Relaxed crystal structures

HfRhAu2 (Pmmn), relaxed in r2SCAN:
{"group": "Pmmn", "origin": 2, "cell": {"a": 4.756, "b": 5.484, "c": 5.167}, "sites": [["Hf", "2a", 0.25, 0.25, 0.1356], ["Rh", "2b", 0.25, 0.75, 0.1495], ["Au", "4e", 0.25, 0.5016, 0.6525]]}

Hf2RhAu (P4/nmm), relaxed in r2SCAN:
{"group": "P4/nmm", "origin": 2, "cell": {"a": 3.375, "c": 12.837}, "sites": [["Au", "2c", 0.25, 0.25, 0.0623], ["Hf", "2c", 0.25, 0.25, 0.8191], ["Rh", "2c", 0.25, 0.25, 0.2951], ["Hf", "2c", 0.25, 0.25, 0.5735]]}

MgTi2Rh (P4/nmm), relaxed in r2SCAN:
{"group": "P4/nmm", "origin": 2, "cell": {"a": 2.984, "c": 15.498}, "sites": [["Mg", "2c", 0.25, 0.25, 0.0807], ["Ti", "2c", 0.25, 0.25, 0.7705], ["Rh", "2c", 0.25, 0.25, 0.3379], ["Ti", "2c", 0.25, 0.25, 0.5584]]}

RhIrCu2 (R3m), relaxed in r2SCAN:
{"group": "R3m", "cell": {"a": 2.662, "c": 25.331}, "sites": [["Cu", "3a", 0, 0, 0], ["Cu", "3a", 0, 0, 0.7447], ["Rh", "3a", 0, 0, 0.4954], ["Ir", "3a", 0, 0, 0.2486]]}

RhIrCu2 (R-3m), relaxed in r2SCAN:
{"group": "R-3m", "cell": {"a": 2.67, "c": 50.385}, "sites": [["Cu", "6c", 0, 0, 0.3137], ["Cu", "6c", 0, 0, 0.0588], ["Rh", "6c", 0, 0, 0.4342], ["Ir", "6c", 0, 0, 0.1887]]}

Mg2RhPd (Pmma), relaxed in r2SCAN:
{"group": "Pmma", "cell": {"a": 4.39, "b": 3.143, "c": 8.777}, "sites": [["Pd", "2e", 0.25, 0, 0.1224], ["Rh", "2e", 0.25, 0, 0.6266], ["Mg", "2f", 0.25, 0.5, 0.3799], ["Mg", "2f", 0.25, 0.5, 0.8685]]}

RhPdSi2 (P21/m), relaxed in r2SCAN:
{"group": "P2_1/m", "cell": {"a": 5.514, "b": 3.338, "c": 12.406, "beta": 89.98}, "sites": [["Pd", "2e", 0.0023, 0.25, 0.0978], ["Pd", "2e", 0.5029, 0.25, 0.1542], ["Rh", "2e", -0.0004, 0.25, 0.5992], ["Rh", "2e", 0.4992, 0.25, 0.6493], ["Si", "2e", 0.1869, 0.25, 0.2934], ["Si", "2e", 0.6796, 0.25, 0.4661], ["Si", "2e", 0.1739, 0.25, 0.7768], ["Si", "2e", 0.6781, 0.25, 0.9654]]}

RhPdSi2 (P21/c), relaxed in r2SCAN:
{"group": "P2_1/c", "cell": {"a": 11.725, "b": 5.534, "c": 7.042, "beta": 93.94}, "sites": [["Pd", "4e", 0.1134, 0.0025, 0.9181], ["Pd", "4e", 0.1398, 0.502, 0.8325], ["Rh", "4e", 0.3639, 0.001, 0.1646], ["Rh", "4e", 0.3905, 0.5007, 0.0918], ["Si", "4e", 0.0466, 0.6758, 0.1135], ["Si", "4e", 0.213, 0.1794, 0.6372], ["Si", "4e", 0.3048, 0.6821, 0.3666], ["Si", "4e", 0.4544, 0.1825, 0.8895]]}

RhPdGe2 (P21/c), relaxed in r2SCAN:
{"group": "P2_1/c", "cell": {"a": 12.164, "b": 5.672, "c": 7.239, "beta": 93.05}, "sites": [["Pd", "4e", 0.1135, 0.0033, 0.917], ["Pd", "4e", 0.1405, 0.5027, 0.8318], ["Rh", "4e", 0.3636, 0.0002, 0.1626], ["Rh", "4e", 0.3901, 0.5001, 0.09], ["Ge", "4e", 0.0448, 0.6839, 0.1165], ["Ge", "4e", 0.2137, 0.188, 0.632], ["Ge", "4e", 0.3028, 0.69, 0.3683], ["Ge", "4e", 0.4557, 0.1912, 0.8841]]}

RhPtGe2 (P21/c), relaxed in r2SCAN:
{"group": "P2_1/c", "cell": {"a": 18.979, "b": 5.646, "c": 7.208, "beta": 101.85}, "sites": [["Pt", "4e", 0.009, 0.4977, 0.7137], ["Pt", "4e", 0.1624, -0.0025, 0.1396], ["Pt", "4e", 0.1808, 0.4972, 0.0681], ["Rh", "4e", 0.3307, 0.0002, 0.4766], ["Rh", "4e", 0.3481, 0.5019, 0.4132], ["Rh", "4e", 0.4928, 0, 0.784], ["Ge", "4e", 0.0583, 0.1874, 0.533], ["Ge", "4e", 0.1152, 0.6848, 0.3205], ["Ge", "4e", 0.2328, 0.192, 0.8855], ["Ge", "4e", 0.289, 0.6887, 0.6641], ["Ge", "4e", 0.3918, 0.1932, 0.2236], ["Ge", "4e", 0.4497, 0.6876, 0.9714]]}
